Relaxed surfaces of CsRbCdSnTe4 (P-42c)

Miller indices refer to the conventional cell with roughly a = 8.9 Å, c = 7.5 Å. A slab's termination, or an adsorbate's site, needn't be the most stable one. Unless it was free, the lattice is the bulk crystal's, which may come from another functional.

A (110) slab (4 Cd, 4 Cs, 4 Rb, 4 Sn and 16 Te atoms), relaxed in r2SCAN+rVV10:
32
Lattice="7.4507 0 0 0 12.6605 0 0 0 29.0405" pbc="T T F"
Cs 1.771 0.122 8.324
Rb 5.552 6.409 8.589
Te 3.885 3.174 9.23
Te 0.044 9.497 9.218
Te 7.43 5.224 11.317
Te 3.602 7.399 11.346
Te 3.609 11.64 11.348
Te 7.414 0.987 11.423
Cd 1.923 3.112 11.38
Sn 5.636 3.104 11.386
Sn 1.822 9.515 11.353
Cd 5.557 9.538 11.381
Te 3.841 3.071 13.508
Te 0.054 9.544 13.494
Cs 5.588 6.312 14.488
Rb 1.874 12.631 14.523
Rb 5.6 12.631 14.517
Cs 1.863 6.312 14.553
Te 0.115 3.071 15.533
Te 3.779 9.544 15.547
Te 3.689 0.987 17.617
Sn 1.91 3.104 17.654
Cd 5.648 3.112 17.66
Te 3.705 5.224 17.724
Te 7.327 7.399 17.694
Cd 1.832 9.538 17.66
Sn 5.547 9.515 17.687
Te 7.334 11.64 17.693
Te 0.16 3.174 19.81
Te 3.769 9.497 19.823
Rb 1.826 6.409 20.451
Cs 5.497 0.122 20.716

A (110) slab (4 Cd, 4 Cs, 4 Rb, 4 Sn and 16 Te atoms), relaxed in r2SCAN+rVV10 with the first 8 atoms held:
32
Lattice="7.4507 0 0 0 12.6605 0 0 0 28.007" pbc="T T F"
Te 0.079 3.223 13.487
Te 3.805 9.438 13.487
Cs 1.863 0 14.52
Cs 5.588 0 14.52
Rb 1.863 6.33 14.52
Rb 5.588 6.33 14.52
Te 3.805 3.223 15.554
Te 0.079 9.438 15.554
Cs 5.61 6.243 8.391
Cs 1.885 6.418 8.391
Rb 5.622 0.072 8.598
Rb 1.897 12.588 8.598
Te 0.081 3.1 8.94
Te 3.806 9.561 8.94
Te 3.745 1.049 11.301
Sn 1.87 3.202 11.323
Te 3.744 5.371 11.328
Te 0.018 7.289 11.328
Sn 5.596 9.459 11.323
Te 0.019 11.611 11.301
Cd 5.635 3.204 11.43
Cd 1.91 9.456 11.43
Te 7.418 5.374 17.589
Te 3.693 7.287 17.589
Te 7.395 1.115 17.719
Sn 5.641 3.253 17.67
Sn 1.915 9.408 17.67
Te 3.67 11.545 17.719
Cd 1.864 3.232 17.796
Cd 5.589 9.428 17.796
Te 3.859 3.383 19.736
Te 0.134 9.277 19.736

A (110) slab (4 Cd, 4 Cs, 4 Rb, 4 Sn and 16 Te atoms), relaxed in r2SCAN+rVV10 with the first 8 atoms held:
32
Lattice="7.4507 0 0 0 12.6605 0 0 0 28.007" pbc="T T F"
Te 0.079 3.223 13.487
Te 3.805 9.438 13.487
Cs 1.863 0 14.52
Cs 5.588 0 14.52
Rb 1.863 6.33 14.52
Rb 5.588 6.33 14.52
Te 3.805 3.223 15.554
Te 0.079 9.438 15.554
Cs 5.602 6.266 8.389
Cs 1.877 6.394 8.389
Rb 5.605 0.052 8.609
Rb 1.88 12.608 8.609
Te 0.04 3.099 8.925
Te 3.766 9.561 8.925
Te 3.738 1.064 11.314
Sn 1.859 3.213 11.313
Te 3.747 5.373 11.333
Te 0.022 7.287 11.333
Sn 5.584 9.447 11.313
Te 0.012 11.596 11.314
Cd 5.642 3.209 11.414
Cd 1.917 9.452 11.414
Te 7.436 5.427 17.585
Te 3.71 7.233 17.585
Te 7.376 1.176 17.733
Sn 5.634 3.322 17.668
Sn 1.909 9.338 17.668
Te 3.65 11.484 17.733
Cd 1.87 3.264 17.794
Cd 5.595 9.396 17.794
Te 3.857 3.629 19.728
Te 0.132 9.031 19.728

A (100) slab (4 Cd, 4 Cs, 4 Rb, 4 Sn and 16 Te atoms), relaxed in r2SCAN+rVV10 with the first 16 atoms held:
32
Lattice="7.4507 0 0 0 8.9523 0 0 0 32.8231" pbc="T T F"
Te 3.805 1.548 12.748
Te 7.371 7.404 12.748
Cd 1.863 0 14.214
Sn 5.588 0 14.214
Rb 1.863 4.476 14.214
Rb 5.588 4.476 14.214
Te 7.371 1.548 15.681
Te 3.805 7.404 15.681
Te 3.646 3.01 17.142
Te 0.079 5.943 17.142
Cs 1.863 0 18.69
Cs 5.588 0 18.69
Sn 1.863 4.476 18.69
Cd 5.588 4.476 18.69
Te 0.079 3.01 20.238
Te 3.646 5.943 20.238
Te 3.642 3.048 8.237
Te 0.083 5.904 8.237
Cs 5.588 0 9.692
Cs 1.863 0 9.787
Sn 1.863 4.476 9.78
Cd 5.588 4.476 9.77
Te 0.079 2.971 11.316
Te 3.646 5.981 11.316
Te 3.797 1.554 21.731
Te 7.379 7.398 21.731
Rb 1.863 4.476 23.139
Rb 5.588 4.476 23.055
Cd 1.863 0 23.248
Sn 5.588 0 23.206
Te 7.355 1.534 24.669
Te 3.821 7.418 24.669

A (310) slab (8 Cd, 8 Cs, 8 Rb, 8 Sn and 32 Te atoms), relaxed in r2SCAN+rVV10 with the first 36 atoms held:
64
Lattice="7.4507 0 0 0 28.3098 0 0 0 31.5171" pbc="T T F"
Cd 1.863 4.246 12.953
Sn 5.588 4.246 12.953
Sn 1.863 18.401 12.953
Cd 5.588 18.401 12.953
Te 7.371 6.179 13.855
Te 0.079 10.81 13.852
Te 3.805 25.068 13.904
Te 3.646 20.282 13.958
Rb 1.863 0 14.369
Rb 5.588 0 14.369
Cs 1.863 14.155 14.369
Cs 5.588 14.155 14.369
Te 3.805 3.242 14.834
Te 3.646 8.028 14.779
Te 0.079 17.5 14.886
Te 7.371 22.131 14.883
Sn 1.863 9.908 15.784
Cd 5.588 9.908 15.784
Cd 1.863 24.063 15.784
Sn 5.588 24.063 15.784
Te 0.079 2.317 16.683
Te 3.805 16.575 16.735
Te 7.371 25.996 16.686
Te 3.646 11.789 16.789
Cs 1.863 5.662 17.2
Cs 5.588 5.662 17.2
Rb 1.863 19.817 17.2
Rb 5.588 19.817 17.2
Te 3.646 27.844 17.61
Te 0.079 9.007 17.717
Te 7.371 13.638 17.714
Te 3.805 23.058 17.665
Sn 1.863 1.415 18.615
Cd 5.588 1.415 18.615
Cd 1.863 15.57 18.615
Sn 5.588 15.57 18.615
Te 0.085 27.737 8.194
Cs 5.497 2.487 8.849
Cs 1.766 2.836 9.01
Te 3.614 24.98 9.058
Sn 1.836 26.796 10.119
Cd 5.567 26.782 10.108
Te 3.831 5.147 11.011
Te 0.085 19.266 11.031
Te 3.612 0.382 11.124
Cs 5.571 22.578 11.528
Cs 1.859 22.633 11.624
Te 3.643 16.552 11.947
Te 0.041 25.916 12.047
Te 7.347 2.266 12.054
Te 3.639 3.364 19.548
Te 7.364 17.472 19.544
Te 3.762 8.206 19.617
Rb 5.588 11.346 19.877
Rb 1.84 11.399 19.959
Te 3.815 14.611 20.502
Te 0.107 0.631 20.617
Te 7.369 5.415 20.554
Sn 5.566 7.303 21.519
Cd 1.854 7.334 21.57
Rb 5.554 3.045 22.416
Rb 1.829 3.288 22.539
Te 7.329 9.185 22.497
Te 3.83 6.244 23.406

A (211) slab (6 Cd, 6 Cs, 6 Rb, 6 Sn and 24 Te atoms), relaxed in r2SCAN+rVV10 with the first 16 atoms held:
48
Lattice="11.6472 0 0 2.1148 14.5372 0 0 0 25.1968" pbc="T T F"
Sn 3.306 5.14 11.717
Rb 9.13 5.14 11.717
Sn 4.364 12.408 11.717
Cs 10.187 12.408 11.717
Te 2.235 0.643 11.919
Te 3.355 7.903 12.015
Te 9.143 1.517 12.602
Te 5.637 3.937 12.638
Te 10.138 8.695 12.634
Te 6.632 11.114 12.67
Te 0.976 4.536 13.106
Te 2.096 11.796 13.203
Cs 5.689 0.127 13.48
Cd 11.513 0.127 13.48
Rb 6.747 7.396 13.48
Cd 12.57 7.396 13.48
Cs 3.628 7.803 8.043
Rb 2.558 0.566 8.234
Te 8.122 3.601 8.489
Te 9.144 10.72 8.458
Te 4.405 11.591 9.033
Te 12.652 14.055 8.964
Sn 8.347 0.998 9.106
Te 3.256 4.224 9.061
Te 11.546 6.643 9.09
Sn 9.417 8.205 9.399
Te 5.845 0.098 9.597
Te 6.882 7.31 9.784
Cd 5.691 3.015 9.968
Cd 6.738 10.243 9.982
Cs 12.708 10.212 9.97
Rb 11.594 2.945 10.059
Sn 9.124 2.472 15.257
Rb 4.342 9.643 15.308
Sn 10.144 9.717 15.306
Cs 3.281 2.394 15.383
Te 9.127 5.231 15.397
Te 10.124 12.459 15.557
Te 11.429 1.228 16.126
Te 4.236 6.082 16.147
Te 12.525 8.564 16.092
Te 5.199 13.186 16.18
Cd 6.453 4.605 16.263
Cd 7.431 11.745 16.315
Te 7.895 8.951 16.648
Te 6.908 1.826 16.717
Rb 1.797 12.271 17.027
Cs 0.756 4.998 17.266
